Relaxed structures: Imm2 Cu2SnTe3(010) on Fd-3m MgCu2(110)

4 cells of Cu2SnTe3(010) on 3 of MgCu2(110), with [100] along [1-1-2]; the film is strained by −0.5% and −2.3% in the plane and +1.2% along its normal. The learned potential PET-MAD placed the film on the substrate, for up to three pairs of terminations. DFT then relaxed up to 6 Å on each side of the interface, with the rest of the substrate held and the rest of the film rigid, and the same atoms of each slab alone.

The interface (76 Cu, 30 Mg, 8 Sn and 24 Te atoms), relaxed in r2SCAN+rVV10:
138
Lattice="4.9071 6.9397 0 -9.8142 6.9397 0 0 0 38.4" pbc="T T F"
Mg -2.456 3.375 7.479
Mg -4.91 5.298 7.476
Mg -0.003 5.298 7.476
Mg -7.363 10.315 7.479
Mg -2.456 10.315 7.479
Mg -4.91 12.238 7.476
Cu -1.226 0.869 7.557
Cu -8.587 7.808 7.556
Cu -6.133 7.809 7.557
Cu -3.679 7.808 7.556
Cu -1.226 7.809 7.557
Cu 1.228 7.808 7.556
Cu -0.001 2.699 8.484
Cu -7.362 5.976 8.482
Cu -2.455 5.976 8.482
Cu 2.452 5.976 8.482
Cu -4.908 9.639 8.484
Cu -0.001 9.639 8.484
Cu -6.136 4.338 9.815
Cu -3.682 4.339 9.817
Cu -1.228 4.338 9.815
Cu 1.225 4.339 9.817
Cu -6.136 11.277 9.815
Cu -3.682 11.278 9.817
Mg 0 0.021 9.871
Mg -4.907 6.961 9.871
Mg 0 6.961 9.871
Mg -7.36 8.651 9.873
Mg -2.453 8.651 9.873
Mg 2.454 8.651 9.873
Cu -0.001 2.602 11.003
Cu -7.361 6.073 11.003
Cu -2.454 6.073 11.003
Cu 2.453 6.073 11.003
Cu -4.908 9.542 11.003
Cu -0.001 9.542 11.003
Cu -1.227 0.867 12.233
Mg -2.454 3.47 12.233
Mg 2.454 3.47 12.233
Mg -4.907 5.205 12.233
Mg 0 5.205 12.233
Cu -8.587 7.807 12.233
Cu -6.134 7.807 12.233
Cu -3.68 7.807 12.233
Cu -1.227 7.807 12.233
Cu 1.227 7.807 12.233
Mg -2.454 10.41 12.233
Mg -4.907 12.145 12.233
Cu 0.005 2.598 13.444
Cu -7.35 6.081 13.45
Cu 2.454 6.079 13.448
Cu -4.926 9.54 13.438
Cu -2.453 6.075 13.451
Cu 0.014 9.532 13.459
Cu -3.685 4.339 14.638
Mg 0.016 6.936 14.64
Mg -2.461 8.651 14.642
Cu -3.691 11.283 14.638
Mg -2.431 1.764 14.704
Cu -1.229 4.336 14.655
Cu 1.223 4.33 14.663
Mg -4.907 6.947 14.69
Mg -7.368 8.656 14.693
Cu -6.141 11.271 14.654
Cu -1.227 11.275 14.68
Mg -4.902 13.873 14.68
Cu -0.014 2.633 15.905
Cu -7.371 6.02 15.916
Cu 2.435 6.041 15.896
Cu -2.436 6.052 15.876
Cu -4.895 9.544 15.873
Cu -0.01 9.555 15.892
Cu 1.22 7.807 17.036
Mg -2.524 10.339 17.045
Cu -1.262 0.912 17.058
Mg -4.931 5.208 17.093
Mg -0.045 5.269 17.101
Cu -8.548 7.812 17.077
Cu -1.202 7.773 17.052
Cu -3.631 7.872 17.088
Mg -7.336 10.355 17.11
Mg -4.967 12.129 17.138
Cu -6.119 7.737 17.165
Mg -2.487 3.391 17.344
Cu 0.104 2.634 18.338
Cu -2.506 5.971 18.283
Cu 2.477 6.059 18.321
Cu -0.048 9.539 18.298
Cu -5.03 9.617 18.327
Cu -7.527 6.024 18.385
Cu -7.312 8.647 19.245
Te -0.137 0.201 19.348
Cu -2.138 8.314 19.301
Cu -4.02 4.5 19.536
Te -4.598 7.181 19.479
Cu -6.37 11.074 19.671
Te 0.868 4.58 19.762
Te -1.775 10.947 19.792
Sn 2.071 8.37 21.458
Te -0.938 8.023 21.79
Te -3.291 4.294 21.992
Te -7.707 8.425 21.978
Sn -4.834 8.968 21.994
Sn -0.654 5.262 22.109
Sn -7.78 5.573 22.064
Te -5.634 11.777 22.113
Cu 0.657 1.894 24.134
Cu -1.815 8.75 24.131
Cu -4.307 5.25 24.171
Te 3.139 8.024 24.151
Te 0.778 4.425 24.338
Cu 3.052 5.511 24.321
Te -1.745 11.283 24.307
Te -4.125 7.751 24.422
Te -2.912 4.408 26.138
Te -7.819 7.878 26.138
Te -0.459 7.878 26.138
Te -5.366 11.348 26.138
Cu -0.564 5.349 26.257
Cu -5.471 8.819 26.257
Cu 1.89 8.819 26.257
Cu -3.018 12.289 26.257
Sn 0.822 1.776 28.531
Te 0.52 4.593 28.452
Sn -4.085 5.246 28.531
Sn 3.275 5.246 28.531
Te -4.387 8.063 28.452
Te 2.973 8.063 28.452
Sn -1.632 8.716 28.531
Te -1.934 11.533 28.452
Cu -0.935 5.636 30.216
Cu -5.842 9.106 30.216
Cu 1.519 9.106 30.216
Cu -3.389 12.576 30.216
Te -3.061 4.536 30.975
Te -7.968 8.006 30.975
Te -0.607 8.006 30.975
Te -5.514 11.476 30.975

The strained slab of Imm2 Cu2SnTe3(010) alone (16 Cu, 8 Sn and 24 Te atoms), relaxed in r2SCAN+rVV10:
48
Lattice="4.9071 6.9397 0 -9.8142 6.9397 0 0 0 25.6" pbc="T T F"
Te 0.594 4.51 7.063
Te -4.313 7.98 7.063
Te 3.048 7.98 7.063
Te -1.859 11.45 7.063
Cu 0.252 2.15 7.833
Cu -4.655 5.62 7.833
Cu 2.705 5.62 7.833
Cu -2.202 9.09 7.833
Sn -0.45 5.244 9.493
Sn -5.357 8.713 9.493
Sn 2.004 8.713 9.493
Sn -2.903 12.183 9.493
Te -3.212 4.594 9.598
Te -8.119 8.064 9.598
Te -0.758 8.064 9.598
Te -5.665 11.534 9.598
Cu 0.616 1.881 11.788
Cu -4.291 5.351 11.788
Cu 3.07 5.351 11.788
Cu -1.837 8.821 11.788
Te 0.724 4.407 11.873
Te -4.183 7.877 11.873
Te 3.177 7.877 11.873
Te -1.73 11.347 11.873
Te -2.95 4.396 13.73
Te -7.857 7.866 13.73
Te -0.496 7.866 13.73
Te -5.403 11.336 13.73
Cu -0.602 5.337 13.849
Cu -5.509 8.807 13.849
Cu 1.852 8.807 13.849
Cu -3.055 12.277 13.849
Te 0.482 4.581 16.044
Te -4.425 8.051 16.044
Te 2.936 8.051 16.044
Te -1.971 11.521 16.044
Sn 0.784 1.764 16.122
Sn -4.123 5.234 16.122
Sn 3.238 5.233 16.122
Sn -1.669 8.703 16.122
Cu -0.973 5.624 17.807
Cu -5.88 9.094 17.807
Cu 1.481 9.094 17.807
Cu -3.426 12.563 17.807
Te -3.098 4.524 18.567
Te -8.005 7.994 18.567
Te -0.645 7.994 18.567
Te -5.552 11.463 18.567

The interface (76 Cu, 30 Mg, 8 Sn and 24 Te atoms), relaxed in r2SCAN+rVV10:
138
Lattice="4.9071 6.9397 0 -9.8142 6.9397 0 0 0 38.4" pbc="T T F"
Cu -7.363 6.178 7.054
Cu -2.455 6.178 7.054
Cu 2.452 6.178 7.054
Mg -2.455 1.793 8.116
Mg -4.909 6.864 8.106
Mg -0.002 6.864 8.106
Mg -7.362 8.732 8.116
Mg -2.455 8.732 8.116
Mg -4.909 13.804 8.106
Cu -3.678 4.333 8.189
Cu -1.226 4.334 8.189
Cu 1.229 4.333 8.189
Cu -6.133 11.274 8.189
Cu -3.678 11.273 8.189
Cu -1.226 11.274 8.189
Cu -0.001 2.546 9.223
Cu -4.908 9.486 9.223
Cu -0.001 9.486 9.223
Cu -7.361 6.081 9.368
Cu -2.454 6.081 9.368
Cu 2.453 6.081 9.368
Cu -1.223 0.88 10.544
Cu -8.594 7.818 10.543
Cu -6.13 7.82 10.544
Cu -3.687 7.818 10.543
Cu -1.223 7.82 10.544
Cu 1.22 7.818 10.543
Mg -2.453 3.46 10.56
Mg -4.907 5.184 10.58
Mg 0 5.184 10.58
Mg -7.36 10.4 10.56
Mg -2.453 10.4 10.56
Mg -4.907 12.124 10.58
Cu 0 2.612 11.734
Cu -4.907 9.551 11.734
Cu 0 9.551 11.734
Cu -7.362 6.087 11.772
Cu -2.455 6.087 11.772
Cu 2.452 6.087 11.772
Mg 0 0 12.969
Mg -2.454 1.735 12.969
Cu -6.134 4.337 12.969
Cu -3.68 4.337 12.969
Cu -1.227 4.337 12.969
Cu 1.227 4.337 12.969
Mg -4.907 6.94 12.969
Mg 0 6.94 12.969
Mg -7.361 8.675 12.969
Mg -2.454 8.675 12.969
Cu -6.134 11.277 12.969
Cu -3.68 11.277 12.969
Cu -4.898 9.515 14.149
Cu -0.03 2.593 14.2
Cu -7.364 6.077 14.191
Cu -2.468 6.06 14.213
Cu 2.469 6.057 14.228
Cu 0.01 9.537 14.169
Mg -2.466 3.489 15.426
Mg 2.444 3.477 15.377
Mg -4.94 5.204 15.392
Mg -0.007 5.178 15.368
Cu -8.596 7.823 15.405
Cu -6.128 7.817 15.413
Cu -3.673 7.798 15.42
Cu -1.22 7.822 15.411
Cu 1.234 7.824 15.441
Cu 3.672 7.789 15.447
Mg -2.456 10.413 15.399
Mg -4.893 12.162 15.398
Cu -0.017 2.605 16.621
Cu -7.382 6.135 16.638
Cu -4.919 9.555 16.605
Cu -0.014 9.555 16.632
Cu -2.401 6.095 16.674
Cu 2.423 6.136 16.712
Cu -6.168 11.254 17.719
Cu -3.74 11.331 17.732
Mg -2.507 1.808 17.844
Cu -6.112 4.341 17.841
Cu -3.726 4.368 17.832
Cu 1.198 4.385 17.774
Mg -0.056 6.831 17.764
Mg -4.836 6.918 17.768
Mg -7.372 8.724 17.776
Mg -2.457 8.703 17.808
Cu -1.262 4.368 17.868
Mg -4.963 13.736 17.969
Cu -7.303 6.134 19.057
Cu 2.461 5.903 19.156
Cu -2.49 6.058 19.165
Te -0.003 2.602 19.308
Cu -4.896 5.407 19.879
Te -2.719 10.565 19.946
Cu -0.032 5.29 20.085
Cu -3.668 7.934 20.157
Te 0.904 7.891 20.231
Te -6.24 8.063 20.313
Cu 3.503 7.673 20.39
Sn -5.187 12.194 21.624
Sn -2.164 5.323 21.888
Te 1.7 4.757 22.22
Te -5.045 4.898 22.453
Te -2.885 8.034 22.634
Sn -7.802 8.923 22.551
Sn -0.26 9.042 22.581
Te -0.615 1.055 22.764
Te -4.027 11.567 24.434
Te -1.481 4.606 24.626
Cu 0.893 5.416 24.574
Cu -6.546 5.475 24.585
Te -6.345 8.013 24.726
Cu -4.052 9.079 24.7
Cu -1.69 2.146 24.817
Te 1.002 7.941 24.773
Te -0.209 1.065 26.538
Te -5.116 4.535 26.538
Te 2.245 4.535 26.538
Te -2.662 8.005 26.538
Cu -2.768 5.476 26.656
Cu -7.675 8.946 26.656
Cu -0.314 8.946 26.656
Cu -5.221 12.416 26.656
Sn -1.382 1.902 28.93
Te -1.684 4.72 28.851
Sn -6.289 5.372 28.93
Sn 1.071 5.372 28.93
Te -6.591 8.19 28.851
Te 0.769 8.19 28.851
Sn -3.836 8.842 28.93
Te -4.138 11.66 28.851
Cu -3.139 5.763 30.615
Cu -8.046 9.232 30.615
Cu -0.685 9.232 30.615
Cu -5.592 12.702 30.615
Te -0.357 1.193 31.375
Te -5.265 4.662 31.375
Te 2.096 4.662 31.375
Te -2.811 8.132 31.375

The interface (76 Cu, 30 Mg, 8 Sn and 24 Te atoms), relaxed in r2SCAN+rVV10:
138
Lattice="4.9071 6.9397 0 -9.8142 6.9397 0 0 0 38.4" pbc="T T F"
Cu 0.002 2.476 7.114
Cu -7.367 6.202 7.116
Cu -2.459 6.202 7.116
Cu 2.448 6.202 7.116
Cu -4.905 9.416 7.114
Cu 0.002 9.416 7.114
Mg -2.455 1.786 8.173
Cu -3.681 4.339 8.218
Cu -1.229 4.337 8.214
Cu 1.226 4.339 8.218
Mg -4.909 6.888 8.17
Mg -0.002 6.888 8.17
Mg -7.362 8.726 8.173
Mg -2.455 8.726 8.173
Cu -6.136 11.277 8.214
Cu -3.681 11.279 8.218
Cu -1.229 11.277 8.214
Mg -4.909 13.828 8.17
Cu -0.001 2.605 9.441
Cu -7.36 6.072 9.442
Cu -2.453 6.072 9.442
Cu 2.454 6.072 9.442
Cu -4.908 9.545 9.441
Cu -0.001 9.545 9.441
Cu -1.227 0.869 10.654
Mg -2.455 3.47 10.662
Mg 2.453 3.47 10.662
Mg -4.908 5.202 10.662
Mg -0.001 5.202 10.662
Cu -8.588 7.807 10.652
Cu -6.134 7.809 10.654
Cu -3.681 7.807 10.652
Cu -1.227 7.809 10.654
Cu 1.226 7.807 10.652
Mg -2.455 10.41 10.662
Mg -4.908 12.142 10.662
Cu 0 2.599 11.867
Cu -7.362 6.076 11.867
Cu -2.455 6.076 11.867
Cu 2.452 6.076 11.867
Cu -4.908 9.539 11.867
Cu 0 9.539 11.867
Mg 0 0 13.078
Mg -2.454 1.735 13.078
Cu -6.134 4.337 13.078
Cu -3.68 4.337 13.078
Cu -1.227 4.337 13.078
Cu 1.227 4.337 13.078
Mg -4.907 6.94 13.078
Mg 0 6.94 13.078
Mg -7.361 8.675 13.078
Mg -2.454 8.675 13.078
Cu -6.134 11.277 13.078
Cu -3.68 11.277 13.078
Cu 0.003 2.59 14.307
Cu -7.366 6.06 14.321
Cu -2.457 6.083 14.305
Cu 2.449 6.056 14.315
Cu -4.899 9.558 14.325
Cu 0.008 9.552 14.317
Mg -2.449 3.499 15.455
Mg -4.909 5.208 15.494
Mg 0.023 5.169 15.493
Cu -8.582 7.789 15.531
Cu -6.131 7.811 15.497
Cu -3.686 7.824 15.524
Cu -1.236 7.816 15.512
Cu 1.224 7.798 15.504
Cu 3.685 7.786 15.521
Mg -7.351 10.397 15.507
Mg -2.453 10.421 15.475
Mg -4.907 12.129 15.493
Cu -2.429 6.099 16.749
Cu 0.003 2.566 16.751
Cu -7.33 6.145 16.838
Cu 2.476 6.065 16.759
Cu -4.928 9.48 16.844
Cu -0.022 9.48 16.778
Mg -2.476 1.804 17.805
Cu -3.661 4.34 17.812
Cu -3.67 11.275 17.823
Cu -1.21 4.336 17.907
Cu 1.275 4.281 17.911
Mg -4.979 6.854 17.923
Mg -0.016 6.872 17.855
Mg -7.263 8.746 17.938
Mg -2.546 8.806 17.917
Cu -1.261 11.298 17.863
Mg -4.794 13.748 17.917
Cu -6.088 11.214 17.995
Te 0.013 2.517 19.504
Te -2.553 6.212 19.508
Te 2.48 6.166 19.466
Te -0.004 9.718 19.528
Cu -2.471 3.622 20.072
Cu 2.241 3.724 20.38
Cu -0.707 7.542 20.536
Cu 4.535 7.178 20.779
Sn -5.322 7.338 21.83
Sn -2.862 10.745 21.826
Te -5.784 10.19 22.198
Te -8.187 6.662 22.267
Sn 0.39 4.303 22.381
Sn 2.763 7.823 22.533
Te -2.496 3.708 22.663
Te -0.042 7.12 22.867
Te -4.159 6.835 24.482
Cu -8.965 7.545 24.55
Te -1.689 10.311 24.489
Cu -6.527 11.005 24.53
Cu -4.194 4.28 24.643
Cu -1.788 7.777 24.722
Te 0.975 3.106 24.836
Te 3.457 6.559 24.898
Te -2.776 3.183 26.542
Te -7.684 6.653 26.542
Te -0.323 6.653 26.542
Te -5.23 10.123 26.542
Cu -0.428 4.124 26.661
Cu -5.335 7.594 26.661
Cu 2.025 7.594 26.661
Cu -2.882 11.064 26.661
Te 0.655 3.368 28.856
Sn -3.95 4.021 28.934
Te -4.252 6.838 28.856
Te 3.109 6.838 28.856
Sn -8.857 7.49 28.934
Sn -1.496 7.49 28.934
Te -1.798 10.308 28.856
Sn -6.403 10.96 28.934
Cu -0.799 4.411 30.619
Cu -5.706 7.881 30.619
Cu 1.654 7.881 30.619
Cu -3.253 11.351 30.619
Te -2.925 3.311 31.379
Te -7.832 6.781 31.379
Te -0.472 6.781 31.379
Te -5.379 10.251 31.379
